Relaxed surfaces of Nb4FeP (I422)

Miller indices refer to the conventional cell with roughly a = 6.1 Å, c = 5.0 Å. A slab's termination, or an adsorbate's site, needn't be the most stable one. Unless it was free, the lattice is the bulk crystal's, which may come from another functional.

A (211) slab (6 Fe, 24 Nb and 6 P atoms, net moment 0.8 μB), relaxed in r2SCAN with the first 12 atoms held:
36
Lattice="5.0141 0 0 -1.2015 7.8486 0 0 0 28.0327" pbc="T T F"
Fe 3.755 0.575 12.209
Nb 1.296 4.183 12.418
Nb 1.25 0.991 12.835
Nb 3.792 6.185 12.778
Nb 3.735 3 13.203
P 1.286 6.605 13.414
Fe 0.018 4.787 14.618
Nb 3.774 0.546 14.827
Nb 1.256 2.548 15.188
Nb 2.526 5.202 15.244
Nb -0.003 7.211 15.612
P 3.764 2.968 15.824
Fe 0.011 0.042 7.279
Nb 2.567 3.548 7.786
Nb 2.412 0.439 8.145
Nb 0.002 5.551 8.082
Nb -0.051 2.393 8.435
P 2.519 6.053 8.473
Fe 1.291 4.227 9.78
Nb 3.813 7.8 9.97
Nb 2.508 1.953 10.364
Nb 3.756 4.677 10.422
Nb 1.261 6.623 10.779
P 0.001 2.405 11.015
Fe 2.489 1.143 17.049
Nb 0.024 4.76 17.275
Nb 2.556 6.719 17.599
Nb -0.017 1.591 17.695
Nb 2.464 3.566 17.966
P 0.059 7.206 18.173
Nb 2.548 1.124 19.619
Fe 3.758 5.346 19.58
Nb 0.014 3.115 19.999
Nb 1.275 5.806 19.975
Nb 3.769 7.769 20.24
P 2.496 3.534 20.539

A (101) slab (4 Fe, 16 Nb and 4 P atoms, net moment 0.6 μB), relaxed in r2SCAN with the first 10 atoms held:
24
Lattice="5.0141 0 0 -1.2602 4.8531 0 0 0 29.0991" pbc="T T F"
P 1.211 2.945 11.628
Nb 3.717 2.264 11.97
Nb 2.451 4.596 13.238
Fe -0.057 3.926 13.577
Nb 1.222 1.669 13.916
Nb 3.66 2.308 15.183
P 4.949 0.054 15.525
Nb 1.181 4.226 15.867
Nb 1.175 1.705 17.135
Fe 3.681 1.034 17.474
P 3.732 0.98 7.716
Nb 2.539 3.273 7.683
Nb 1.242 0.289 8.183
Nb -0.034 2.672 9.341
Fe 2.449 1.943 9.642
Nb 2.503 4.578 10.054
Nb 1.174 0.344 11.3
Nb 3.714 3.643 17.815
Nb 1.131 4.246 19.129
P 2.434 1.996 19.352
Nb -0.074 1.328 19.778
Nb 3.641 3.674 20.903
Nb 2.492 0.732 21.541
Fe 1.2 3.029 21.454

A (001) slab (10 Fe, 40 Nb and 10 P atoms), relaxed in r2SCAN with the first 24 atoms held:
60
Lattice="6.1355 0 0 0 12.2499 0 0 0 26.1356" pbc="T T F"
Nb 4.065 0.989 11.174
Nb 0.997 2.066 11.176
Nb 5.135 4.059 11.176
Nb 2.068 5.121 11.174
Nb 4.065 7.114 11.174
Nb 0.997 8.191 11.176
Nb 5.135 10.184 11.176
Nb 2.068 11.246 11.174
P 3.071 3.057 12.436
Fe 0.002 6.12 12.436
P 3.071 9.182 12.436
Fe 0.002 12.245 12.436
Nb 2.068 0.994 13.699
Nb 5.135 2.056 13.697
Nb 0.997 4.049 13.697
Nb 4.065 5.126 13.699
Nb 2.068 7.119 13.699
Nb 5.135 8.181 13.697
Nb 0.997 10.174 13.697
Nb 4.065 11.251 13.699
Fe 3.07 3.055 14.96
P 0.003 6.117 14.96
Fe 3.07 9.18 14.96
P 0.003 12.242 14.96
Fe 6.129 6.099 7.388
Fe 6.129 12.224 7.388
P 3.059 3.06 7.642
P 3.059 9.185 7.642
Nb 2.008 0.989 8.67
Nb 5.139 2.003 8.667
Nb 0.976 4.08 8.7
Nb 4.093 5.14 8.685
Nb 2.008 7.114 8.67
Nb 5.139 8.128 8.667
Nb 0.976 10.205 8.7
Nb 4.093 11.265 8.685
Fe 3.081 3.076 9.968
P 6.133 6.123 9.984
Fe 3.081 9.201 9.968
P 6.133 12.247 9.984
Nb 4.085 0.997 16.218
Nb 1.004 2.044 16.221
Nb 5.127 4.069 16.219
Nb 2.056 5.111 16.214
Nb 4.085 7.122 16.218
Nb 1.004 8.169 16.221
Nb 5.127 10.194 16.219
Nb 2.056 11.236 16.214
P 3.069 3.056 17.407
P 3.069 9.181 17.407
Fe 6.133 6.111 17.727
Fe 6.133 12.236 17.727
Nb 2.099 0.973 18.594
Nb 5.152 2.076 18.596
Nb 0.98 4.041 18.598
Nb 4.044 5.128 18.605
Nb 2.099 7.098 18.594
Nb 5.152 8.201 18.596
Nb 0.98 10.166 18.598
Nb 4.044 11.253 18.605

A (110) slab (6 Fe, 24 Nb and 6 P atoms), relaxed in r2SCAN with the first 12 atoms held:
36
Lattice="5.0141 0 0 0.0587 8.7254 0 0 0 26.3787" pbc="T T F"
Nb 0.038 4.362 11.725
Nb 2.574 8.724 11.725
Fe 1.278 2.179 12.486
P 2.546 4.361 12.487
Fe 3.814 6.542 12.486
P 0.069 8.723 12.487
Nb 3.786 2.181 13.238
Nb 1.308 6.543 13.238
Nb 1.296 0.709 14.653
Nb 1.257 3.652 14.654
Nb 3.833 5.072 14.653
Nb 3.794 8.015 14.654
Nb 3.783 2.185 7.624
Nb 1.305 6.548 7.624
Fe 0.012 0.005 8.035
Fe 2.548 4.368 8.035
P 1.276 2.181 8.147
P 3.812 6.544 8.147
Nb 2.519 0.002 8.96
Nb 0.042 4.365 8.96
Nb 5.005 1.455 10.312
Nb 2.562 2.904 10.313
Nb 2.527 5.818 10.312
Nb 0.085 7.266 10.313
Nb 3.783 2.184 16.052
Nb 1.305 6.547 16.052
P 1.28 2.176 16.773
P 3.816 6.539 16.773
Fe 5.013 0.011 16.853
Fe 2.535 4.374 16.853
Nb 0.037 4.351 17.71
Nb 2.573 8.713 17.71
Nb 4.981 1.507 18.833
Nb 2.593 2.853 18.82
Nb 2.503 5.869 18.833
Nb 0.115 7.216 18.82

A (332) slab (18 Fe, 72 Nb and 18 P atoms), relaxed in r2SCAN:
108
Lattice="8.7256 0 0 -0.0042 17.339 0 0 0 24.8669" pbc="T T F"
Fe 2.246 4.278 7.312
Fe 2.244 12.948 7.312
P 2.205 0.035 7.538
P 2.203 8.705 7.538
Nb 6.47 0.906 7.617
Nb 0.692 2.142 7.56
Nb 3.67 2.137 7.606
Nb 6.496 3.412 7.571
Nb 6.468 9.576 7.617
Nb 0.69 10.811 7.56
Nb 3.668 10.806 7.606
Nb 6.494 12.082 7.571
P 8.705 4.388 8.612
Fe 0.014 8.634 8.569
P 8.703 13.058 8.612
Fe 0.012 17.304 8.569
Nb 4.37 4.994 8.709
Nb 1.491 6.509 8.697
Nb 7.16 6.522 8.662
Nb 4.346 7.932 8.734
Nb 4.368 13.663 8.709
Nb 1.489 15.179 8.697
Nb 7.158 15.191 8.662
Nb 4.344 16.602 8.734
Nb 5.044 2.15 9.933
Nb 2.157 3.602 9.89
Fe 6.554 4.328 9.909
Nb 5.042 10.82 9.933
Nb 2.155 12.272 9.89
Fe 6.552 12.997 9.909
Nb 2.175 0.794 9.998
Nb 8.054 2.175 9.985
P 6.549 8.666 9.973
Nb 2.173 9.464 9.998
Nb 8.052 10.845 9.985
P 6.547 17.336 9.973
Nb 2.859 6.505 11.115
Nb 0.002 7.903 11.142
Nb 2.857 15.174 11.115
Nb 0 16.573 11.142
P 4.329 4.336 11.213
Nb 8.697 5.084 11.163
Nb 5.83 6.483 11.207
Fe 4.36 8.641 11.191
P 4.327 13.006 11.213
Nb 8.695 13.753 11.163
Nb 5.828 15.152 11.207
Fe 4.358 17.31 11.191
Nb 6.523 0.755 12.438
Nb 0.7 2.162 12.401
Nb 6.52 3.57 12.438
Fe 2.161 4.352 12.44
P 2.161 8.643 12.436
Nb 6.521 9.424 12.438
Nb 0.698 10.831 12.401
Nb 6.518 12.24 12.438
Fe 2.159 13.022 12.44
P 2.159 17.313 12.436
Nb 3.613 2.165 12.466
Nb 3.61 10.835 12.466
P 8.713 4.333 13.662
Nb 4.338 5.085 13.713
Nb 1.45 6.502 13.748
Nb 7.205 6.48 13.66
Nb 4.317 7.907 13.739
Fe 8.689 8.639 13.693
P 8.711 13.002 13.662
Nb 4.336 13.755 13.713
Nb 7.203 15.15 13.66
Nb 1.448 15.171 13.748
Nb 4.315 16.577 13.739
Fe 8.686 17.309 13.693
Nb 2.135 0.784 14.873
Nb 7.996 2.145 14.94
Nb 4.986 2.171 14.876
P 6.495 8.66 14.902
Nb 2.133 9.454 14.873
Nb 4.984 10.841 14.876
Nb 7.994 10.814 14.94
P 6.493 17.33 14.902
Nb 2.165 3.601 14.991
Fe 6.475 4.339 14.973
Nb 2.163 12.27 14.991
Fe 6.473 13.009 14.973
Nb 8.69 7.922 16.143
Nb 8.688 16.592 16.143
Nb 8.677 4.98 16.162
Nb 2.827 6.514 16.162
Nb 5.87 6.52 16.211
Nb 8.675 13.65 16.162
Nb 2.824 15.183 16.162
Nb 5.868 15.189 16.211
P 4.335 4.387 16.272
Fe 4.281 8.639 16.306
P 4.333 13.056 16.272
Fe 4.279 17.309 16.306
P 2.095 0.033 17.337
Nb 6.549 0.898 17.254
Nb 0.632 2.123 17.27
Nb 3.609 2.133 17.292
Nb 6.531 3.392 17.308
P 2.093 8.702 17.337
Nb 6.547 9.567 17.254
Nb 0.63 10.793 17.27
Nb 3.606 10.803 17.292
Nb 6.529 12.062 17.308
Fe 2.037 4.307 17.575
Fe 2.035 12.976 17.575

A (100) slab (8 Fe, 32 Nb and 8 P atoms), relaxed in r2SCAN with the first 16 atoms held:
48
Lattice="7.94 0 0 1.5175 7.7857 0 0 0 26.0484" pbc="T T F"
Nb 6.37 0.343 11.453
Nb 6.299 3.55 11.453
Nb 3.159 4.236 11.453
Nb 3.087 7.443 11.453
Nb 3.938 1.61 12.523
Nb 0.79 2.283 12.523
Nb 8.667 5.502 12.523
Nb 5.519 6.176 12.523
Fe 0 0 13.526
P 6.334 1.946 13.526
Fe 4.729 3.893 13.526
P 3.123 5.839 13.526
Nb 2.4 0.343 14.52
Nb 2.329 3.55 14.52
Nb 7.129 4.236 14.52
Nb 7.057 7.443 14.52
Fe 0 0 7.331
Fe 4.729 3.893 7.331
P 6.334 1.946 7.451
P 3.123 5.839 7.451
Nb 2.372 0.338 8.48
Nb 2.357 3.554 8.48
Nb 7.101 4.231 8.48
Nb 7.086 7.447 8.48
Nb 7.931 1.585 9.471
Nb 4.738 2.308 9.471
Nb 4.72 5.478 9.471
Nb 1.527 6.201 9.471
Fe 3.97 0 10.388
Fe 0.759 3.893 10.388
P 2.364 1.946 10.486
P 7.093 5.839 10.486
Nb 7.886 1.591 15.608
Nb 4.782 2.302 15.608
Nb 4.675 5.483 15.608
Nb 1.571 6.195 15.608
P 2.364 1.946 16.551
P 7.093 5.839 16.551
Fe 3.97 0 16.711
Fe 0.759 3.893 16.711
Nb 6.389 0.357 17.57
Nb 6.28 3.536 17.57
Nb 3.177 4.25 17.57
Nb 3.069 7.429 17.57
Nb 3.97 1.684 18.505
Nb 0.758 2.209 18.505
Nb 8.699 5.577 18.505
Nb 5.487 6.102 18.505

A (112) slab (10 Fe, 40 Nb and 10 P atoms), relaxed in r2SCAN:
60
Lattice="10.0344 0 0 -5.027 8.6695 0 0 0 24.9194" pbc="T T F"
Nb -3.765 6.539 7.675
Nb 1.252 6.539 7.675
Fe 0.031 8.597 8.031
Fe 5.048 8.597 8.031
P -0.053 4.336 8.09
P 4.964 4.336 8.09
Nb 2.503 0.758 8.243
Nb 7.521 0.758 8.243
Nb 2.456 3.623 8.25
Nb 7.474 3.623 8.25
Nb -1.299 6.509 8.878
Nb 3.718 6.509 8.878
Nb 0.009 2.156 9.444
Nb 5.026 2.156 9.444
P 3.734 0.001 10.341
P 8.751 0.001 10.341
Fe -1.274 4.287 10.282
Fe 3.744 4.287 10.282
Nb 1.225 5.088 10.293
Nb 6.242 5.088 10.293
Nb -3.805 7.931 10.269
Nb 1.212 7.931 10.269
Nb 2.413 2.164 10.971
Nb 7.43 2.164 10.971
Nb -1.272 6.483 11.77
Nb 3.745 6.483 11.77
Fe 2.479 0.027 12.46
Fe 7.497 0.027 12.46
Nb -0.035 0.755 12.459
Nb 4.982 0.755 12.459
Nb -0.038 3.562 12.462
Nb 4.979 3.562 12.462
P 2.47 4.316 12.465
P 7.487 4.316 12.465
Nb 1.185 6.478 13.155
Nb 6.202 6.478 13.155
Nb 2.53 2.159 13.951
Nb 7.547 2.159 13.951
Fe 1.201 4.274 14.649
Fe 6.218 4.274 14.649
Nb -1.302 5.081 14.638
Nb 3.715 5.081 14.638
P -3.811 8.664 14.573
P 1.206 8.664 14.573
Nb -1.297 7.93 14.662
Nb 3.72 7.93 14.662
Nb -0.082 2.15 15.472
Nb 4.935 2.15 15.472
Nb 1.221 6.51 16.052
Nb 6.238 6.51 16.052
Nb 2.438 0.745 16.673
Nb 7.455 0.745 16.673
Nb 2.504 3.609 16.679
Nb 7.521 3.609 16.679
P -0.004 4.321 16.831
P 5.014 4.321 16.831
Fe -0.134 8.614 16.907
Fe 4.883 8.614 16.907
Nb -1.325 6.513 17.242
Nb 3.692 6.513 17.242

A (312) slab (14 Fe, 56 Nb and 14 P atoms), relaxed in r2SCAN with the first 28 atoms held:
84
Lattice="5.0141 0 0 0.1494 24.5971 0 0 0 25.079" pbc="T T F"
Fe 3.755 1.508 11.006
P 1.286 7.658 11.007
Fe 3.83 13.807 11.006
P 1.361 19.956 11.007
Nb 1.25 2.039 11.538
Nb 3.735 4.081 11.505
Nb 1.324 14.337 11.538
Nb 3.81 16.379 11.505
Nb 2.572 9.689 12.042
Nb 5.068 11.723 12.003
Nb 2.647 21.988 12.042
Nb 5.143 24.022 12.003
Fe 5.032 6.11 12.544
P 2.562 12.26 12.544
Fe 5.106 18.409 12.544
P 2.637 24.558 12.544
Nb 5.011 8.683 13.043
Nb 5.086 20.981 13.043
Nb 2.526 6.641 13.076
Nb 2.601 18.939 13.076
Nb 1.256 4.027 13.541
Nb 1.33 16.325 13.541
Nb 3.774 1.993 13.579
Nb 3.849 14.291 13.579
P 3.764 4.563 14.082
Fe 1.294 10.712 14.082
P 3.838 16.862 14.082
Fe 1.368 23.011 14.082
Nb 3.876 8.146 7.632
Nb 3.951 20.445 7.632
Nb 1.269 10.124 7.683
Nb 1.344 22.423 7.683
Fe 1.279 4.599 7.812
Fe 1.354 16.898 7.812
P 3.794 10.737 7.934
P 3.869 23.036 7.934
Nb 1.228 7.133 8.49
Nb 1.303 19.432 8.49
Nb 3.693 5.14 8.592
Nb 3.767 17.438 8.592
Nb 0.002 0.45 9.055
Nb 2.482 2.496 9.056
Nb 0.077 12.749 9.055
Nb 2.557 14.795 9.056
P 4.998 3.021 9.373
Fe 2.572 9.173 9.427
P 5.073 15.32 9.373
Fe 2.646 21.472 9.427
Nb 5.044 9.735 10.045
Nb 2.491 11.772 9.973
Nb 5.119 22.033 10.045
Nb 2.566 24.07 9.973
Nb 1.275 5.048 10.481
Nb 3.79 7.07 10.469
Nb 1.35 17.346 10.481
Nb 3.865 19.369 10.469
Nb 1.195 0.98 14.526
Nb 1.27 13.279 14.526
Nb 3.795 11.296 14.637
Nb 3.869 23.594 14.637
Nb 0.059 6.604 15.128
Nb 2.571 8.606 15.098
Nb 0.134 18.902 15.128
Nb 2.646 20.905 15.098
P 0.076 9.202 15.499
P 0.151 21.5 15.499
Fe 2.48 3.031 15.768
Fe 2.554 15.33 15.768
Nb 2.49 5.611 16.044
Nb 2.565 17.91 16.044
Nb 5.022 3.539 16.076
Nb 5.097 15.838 16.076
Nb 3.762 0.929 16.598
Nb 1.33 11.203 16.614
Nb 3.836 13.227 16.598
Nb 1.405 23.502 16.614
P 1.228 1.439 17.062
P 1.303 13.737 17.062
Fe 3.761 7.628 17.2
Fe 3.836 19.927 17.2
Nb 3.738 10.082 17.433
Nb 3.813 22.381 17.433
Nb 1.237 8.274 17.526
Nb 1.311 20.572 17.526

A (321) slab (8 Fe, 32 Nb and 8 P atoms, net moment 1.3 μB), relaxed in r2SCAN with the first 17 atoms held:
48
Lattice="5.0141 0 0 1.3189 11.7376 0 0 0 27.5286" pbc="T T F"
P 1.329 10.134 11.418
Nb 2.517 4.621 11.559
Nb 5.093 5.941 12.083
Fe 1.278 0.424 12.223
Nb 5.052 2.733 12.321
Nb 3.786 0.147 12.922
P 2.546 2.451 13.029
Nb 5.054 8.675 13.171
Nb 2.615 9.995 13.694
Fe 3.814 4.478 13.835
Nb 2.574 6.787 13.933
Nb 1.308 4.202 14.533
P 5.083 6.505 14.641
Nb 1.257 0.992 14.782
Nb 3.833 2.312 15.305
Fe 1.336 8.532 15.446
Nb 5.111 10.842 15.544
Fe 1.364 11.693 7.324
Nb 3.827 2.158 7.724
P 1.304 2.04 8.195
Nb 3.896 11.458 8.209
Nb 3.755 8.308 8.522
Fe 2.54 4.05 8.898
Nb 1.371 9.598 8.918
Nb 1.288 6.473 9.221
Nb 5.079 3.749 9.75
P 3.788 6 9.703
Nb 5.026 0.549 9.943
Nb 2.58 1.91 10.473
Fe 5.057 8.092 10.607
Nb 3.839 10.437 10.712
Nb 2.592 7.781 11.326
Nb 3.838 8.24 16.185
P 2.589 10.569 16.227
Nb 3.799 5.053 16.415
Nb 1.361 6.372 16.862
Fe 2.54 0.825 17.1
Nb 1.285 3.179 17.118
P 3.803 2.847 17.775
Nb 0.06 0.529 17.902
Nb 1.306 9.092 17.961
Nb 3.901 10.416 18.404
Nb 3.805 7.222 18.75
Fe 5.068 4.952 18.764
Nb 2.545 4.549 19.264
P 1.326 6.906 19.373
Nb 2.48 1.531 19.498
Nb 5.101 2.757 19.904

A (111) slab (14 Fe, 56 Nb and 14 P atoms), relaxed in r2SCAN with the first 30 atoms held:
84
Lattice="7.94 0 0 1.5175 14.5326 0 0 0 25.7063" pbc="T T F"
Nb 1.549 1.563 11.246
Nb 6.278 8.829 11.246
P 7.093 0.535 11.499
Fe 1.517 4.169 11.499
P 3.882 7.802 11.499
Fe 6.246 11.435 11.499
Nb 7.057 3.145 11.742
Nb 3.846 10.412 11.742
Nb 3.918 3.513 12.321
Nb 5.456 5.878 12.321
Nb 8.646 10.779 12.321
Nb 2.245 13.144 12.321
Nb 2.308 6.239 12.889
Nb 7.037 13.505 12.889
Fe 5.487 1.579 13.142
P 7.852 5.211 13.142
Fe 2.276 8.845 13.142
P 4.641 12.478 13.142
Nb 3.087 0.555 13.386
Nb 7.816 7.821 13.386
Nb 7.888 0.922 13.965
Nb 1.486 3.288 13.964
Nb 4.676 8.188 13.965
Nb 6.215 10.554 13.964
Nb 6.278 3.648 14.533
Nb 3.067 10.915 14.533
P 3.882 2.621 14.786
Fe 6.246 6.255 14.786
P 8.611 9.887 14.786
Fe 3.035 13.521 14.786
Nb 3.146 4.224 7.611
Nb 4.54 6.261 7.575
Nb 7.875 11.49 7.611
Nb 9.269 13.527 7.575
Fe 4.723 2.047 8.128
Nb 1.568 6.738 8.094
Fe 1.511 9.313 8.128
Nb 6.296 14.005 8.094
P 7.096 5.775 8.232
P 3.885 13.041 8.232
Nb 2.277 1.134 8.52
Nb 7.006 8.4 8.52
Nb 7.109 1.342 9.055
Nb 0.734 3.841 9.074
Nb 3.898 8.608 9.055
Nb 5.463 11.108 9.074
Nb 5.555 4.125 9.497
Nb 2.344 11.392 9.497
Fe 5.5 6.729 9.847
Fe 2.289 13.995 9.847
P 3.128 3.14 9.907
P 7.857 10.406 9.907
Nb 3.07 5.736 10.145
Nb 7.799 13.003 10.145
Nb 4.707 1.203 10.621
Nb 1.496 8.47 10.621
Nb 7.897 6.117 10.707
Nb 4.686 13.384 10.707
Nb 3.816 5.263 15.036
Nb 8.544 12.529 15.036
Nb 5.496 0.701 15.603
Nb 0.717 5.602 15.553
Nb 2.285 7.968 15.603
Nb 5.445 12.868 15.553
Nb 2.329 1.039 16.144
Nb 7.057 8.306 16.144
P 7.869 0.076 16.495
P 4.657 7.342 16.495
Fe 2.248 3.607 16.573
Fe 6.976 10.873 16.573
Nb 7.739 2.691 16.697
Nb 4.528 9.957 16.697
Nb 4.705 3.013 17.156
Nb 6.216 5.396 17.165
Nb 1.494 10.28 17.156
Nb 3.004 12.662 17.165
Nb 3.029 5.72 17.671
Nb 7.758 12.986 17.671
Nb 3.995 0.003 17.988
P 0.634 4.726 17.989
Nb 0.784 7.269 17.988
P 5.362 11.992 17.989
Fe 6.227 1.122 18.191
Fe 3.016 8.388 18.191

A (103) slab (8 Fe, 32 Nb and 8 P atoms, net moment 1.1 μB), relaxed in r2SCAN with the first 18 atoms held:
48
Lattice="6.1355 0 0 3.0678 9.5301 0 0 0 27.2253" pbc="T T F"
Nb 7.133 3.576 11.44
P 3.071 8.86 11.584
Nb 4.065 4.613 11.727
Nb 8.203 6.535 12.255
Fe 3.07 2.283 12.395
Nb 5.135 7.56 12.534
Nb 7.133 9.482 13.062
P 6.139 5.236 13.205
Nb 0.997 0.99 13.349
Nb 5.135 2.911 13.877
Fe 3.07 8.189 14.016
Nb 2.068 3.937 14.156
Nb 4.065 5.858 14.684
P 3.071 1.612 14.827
Nb 7.133 6.896 14.97
Nb 5.135 8.818 15.498
Fe 6.138 4.565 15.638
Nb 5.135 0.313 15.777
Fe 3.028 3.545 7.496
Nb 8.172 7.977 7.702
Nb 5.237 8.92 7.883
Nb 4.022 1.292 8.325
P 6.121 6.534 8.371
Nb 1.008 2.314 8.608
Fe 0.053 0.015 9.008
Nb 5.068 4.241 8.992
Nb 2.029 5.23 9.233
Nb 4.048 7.193 9.839
P 3.068 2.954 10.043
Nb 7.134 8.232 10.126
Nb 2.064 0.635 10.663
Fe 6.138 5.867 10.756
Nb 5.138 1.636 10.918
Nb 1.013 2.231 16.3
P 3.063 7.536 16.439
Nb 4.078 3.275 16.576
Nb 2.065 5.233 17.111
Fe 3.093 0.983 17.251
Nb 5.146 6.225 17.369
P 6.153 3.89 17.968
Nb 7.188 8.152 18.024
Nb 4.052 9.217 18.167
Nb 5.133 1.603 18.696
Nb 2.055 2.666 18.987
Fe 3.063 6.78 18.976
Nb 3.995 4.445 19.292
P 3.052 0.375 19.513
Nb 7.134 5.533 19.582

A (310) slab (12 Fe, 48 Nb and 12 P atoms), relaxed in r2SCAN with the first 24 atoms held:
72
Lattice="10.0929 0 0 2.5324 9.6861 0 0 0 25.1558" pbc="T T F"
Nb 1.263 2.229 11.27
Nb 6.31 2.229 11.27
Nb 6.311 5.48 11.313
Nb 11.357 5.48 11.313
P 2.529 7.754 11.611
Fe 5.053 7.754 11.61
P 7.576 7.754 11.611
Fe 10.099 7.754 11.61
Nb 3.783 0.346 11.899
Nb 8.829 0.346 11.899
Nb 3.788 3.583 11.946
Nb 8.835 3.583 11.946
Nb 3.79 6.106 13.21
Nb 8.836 6.106 13.21
Nb 3.791 9.356 13.253
Nb 8.837 9.356 13.253
P 2.523 1.944 13.551
Fe 5.046 1.944 13.55
P 7.57 1.944 13.551
Fe 10.093 1.944 13.55
Nb 1.263 4.222 13.839
Nb 6.309 4.222 13.839
Nb 6.314 7.459 13.886
Nb 11.361 7.459 13.886
Nb 3.919 4.176 7.508
Nb 8.965 4.176 7.508
Nb 4.01 7.333 7.608
Nb 9.056 7.333 7.608
Fe 7.535 9.652 7.636
Fe 12.582 9.652 7.636
P 2.483 0.047 7.713
P 7.529 0.047 7.713
Nb 1.246 2.335 8.121
Nb 6.293 2.335 8.121
Nb 6.297 5.495 8.175
Nb 11.343 5.495 8.175
Nb 6.303 8.049 9.291
Nb 11.35 8.049 9.291
Nb 3.801 1.581 9.373
Nb 8.847 1.581 9.373
Fe 2.532 3.867 9.57
Fe 7.579 3.867 9.57
P 5.03 3.876 9.741
P 10.076 3.876 9.741
Nb 3.791 6.175 9.938
Nb 8.837 6.175 9.938
Nb 3.762 9.4 9.988
Nb 8.809 9.4 9.988
Nb 3.751 0.297 15.171
Nb 8.798 0.297 15.171
Nb 3.783 3.529 15.221
Nb 8.83 3.529 15.221
P 5.031 5.821 15.418
P 10.077 5.821 15.418
Fe 2.537 5.85 15.572
Fe 7.583 5.85 15.572
Nb 3.821 8.118 15.779
Nb 8.868 8.118 15.779
Nb 1.251 1.649 15.865
Nb 6.297 1.649 15.865
Nb 1.258 4.198 16.965
Nb 6.304 4.198 16.965
Nb 6.3 7.356 17.043
Nb 11.346 7.356 17.043
P 7.544 9.647 17.446
P 12.591 9.647 17.446
Fe 2.482 0.058 17.509
Fe 7.529 0.058 17.509
Nb 4.011 2.368 17.551
Nb 9.058 2.368 17.551
Nb 3.922 5.529 17.647
Nb 8.969 5.529 17.647

A (301) slab (12 Fe, 48 Nb and 12 P atoms, net moment 2.1 μB), relaxed in r2SCAN:
72
Lattice="6.1355 0 0 0 16.3371 0 0 0 26.1318" pbc="T T F"
Fe 0.037 16.237 7.417
Nb 4.127 1.596 8.001
Nb 5.13 4.077 8.047
Nb 1.168 9.826 8.012
Nb 2.066 12.269 8.057
P 3.143 5.763 8.444
P 0.063 13.964 8.445
Nb 2.151 15.485 8.85
Nb 0.932 1.855 8.893
Nb 5.163 7.333 8.856
Nb 4.019 10.06 8.902
Fe 2.99 3.499 9.17
Fe 6.049 11.679 9.177
Nb 0.931 5.004 9.7
Nb 2.11 7.839 9.68
Nb 3.997 13.162 9.744
Nb 5.153 15.969 9.77
P 3.052 1.152 10.247
P 0.001 9.33 10.212
Nb 5.13 2.672 10.701
Nb 2.068 10.857 10.707
Nb 4.08 5.43 10.793
Nb 1.001 13.602 10.798
Fe 6.122 7.002 11.08
Fe 3.038 15.152 11.148
Nb 0.986 0.343 11.635
Nb 2.053 3.104 11.642
Nb 4.043 8.514 11.588
Nb 5.116 11.259 11.649
P 0.006 4.638 12.122
P 3.065 12.797 12.158
Nb 2.065 6.198 12.533
Nb 4.055 0.756 12.617
Nb 0.981 8.938 12.593
Nb 5.13 14.35 12.583
Fe 0.01 2.302 13.066
Fe 3.067 10.471 13.066
Nb 4.055 3.848 13.515
Nb 5.13 6.591 13.549
Nb 0.981 12.003 13.539
Nb 2.065 14.743 13.598
P 3.065 8.144 13.974
P 0.006 16.304 14.01
Nb 2.053 1.5 14.49
Nb 0.986 4.261 14.497
Nb 5.116 9.682 14.483
Nb 4.043 12.427 14.544
Fe 3.038 5.789 14.984
Fe 6.122 13.939 15.052
Nb 1.001 7.339 15.334
Nb 4.08 15.511 15.339
Nb 5.13 1.932 15.431
Nb 2.068 10.084 15.425
P 3.052 3.452 15.884
P 0.001 11.611 15.92
Nb 5.153 4.972 16.362
Nb 3.997 7.779 16.388
Nb 0.931 15.937 16.431
Nb 2.11 13.103 16.451
Fe 2.99 1.105 16.962
Fe 6.049 9.262 16.955
Nb 0.932 2.749 17.239
Nb 4.019 10.881 17.23
Nb 2.151 5.456 17.282
Nb 5.163 13.608 17.276
P 0.063 6.978 17.687
P 3.143 15.178 17.688
Nb 5.13 0.527 18.085
Nb 4.127 3.008 18.131
Nb 2.066 8.672 18.075
Nb 1.168 11.115 18.12
Fe 0.037 4.704 18.715
